Relaxed crystal structures

NaLu2PS2 (P-3m1), relaxed in r2SCAN:
{"group": "P-3m1", "cell": {"a": 3.895, "c": 9.807}, "sites": [["Na", "1a", 0, 0, 0], ["S", "2d", "1/3", "2/3", 0.1855], ["Lu", "2d", "2/3", "1/3", 0.3348], ["P", "1b", 0, 0, 0.5]]}

NaLa2PS2 (P-3m1), relaxed in r2SCAN:
{"group": "P-3m1", "cell": {"a": 4.256, "c": 10.1}, "sites": [["Na", "1a", 0, 0, 0], ["S", "2d", "1/3", "2/3", 0.1718], ["La", "2d", "2/3", "1/3", 0.3235], ["P", "1b", 0, 0, 0.5]]}

NaAl3P2S2 (P-4m2), relaxed in r2SCAN:
{"group": "P-4m2", "cell": {"a": 3.821, "c": 11.967}, "sites": [["Na", "1a", 0, 0, 0], ["S", "2g", 0, 0.5, 0.1619], ["Al", "2f", 0.5, 0.5, 0.2691], ["P", "2g", 0, 0.5, 0.6159], ["Al", "1d", 0, 0, 0.5]]}

NaGa3P2S2 (P-4m2), relaxed in r2SCAN:
{"group": "P-4m2", "cell": {"a": 3.823, "c": 11.961}, "sites": [["Na", "1a", 0, 0, 0], ["S", "2g", 0, 0.5, 0.1614], ["Ga", "2f", 0.5, 0.5, 0.2718], ["P", "2g", 0, 0.5, 0.6145], ["Ga", "1d", 0, 0, 0.5]]}

NaIn2PS2 (I-4m2), relaxed in r2SCAN:
{"group": "I-4m2", "cell": {"a": 4.094, "c": 19.009}, "sites": [["Na", "2a", 0, 0, 0], ["S", "4f", 0, 0.5, 0.0955], ["In", "4e", 0, 0, 0.3286], ["P", "2d", 0, 0.5, 0.75]]}

NaLa2PS2 (P63/mmc), relaxed in r2SCAN:
{"group": "P6_3/mmc", "cell": {"a": 4.24, "c": 20.734}, "sites": [["Na", "2b", 0, 0, 0.25], ["S", "4f", "2/3", "1/3", 0.1606], ["La", "4f", "1/3", "2/3", 0.0862], ["P", "2a", 0, 0, 0]]}

Na2La3PS4 (R-3m), relaxed in r2SCAN:
{"group": "R-3m", "cell": {"a": 4.225, "c": 51.706}, "sites": [["Na", "6c", 0, 0, 0.1005], ["La", "6c", 0, 0, 0.368], ["La", "3b", 0, 0, 0.5], ["P", "3a", 0, 0, 0], ["S", "6c", 0, 0, 0.2687], ["S", "6c", 0, 0, 0.197]]}
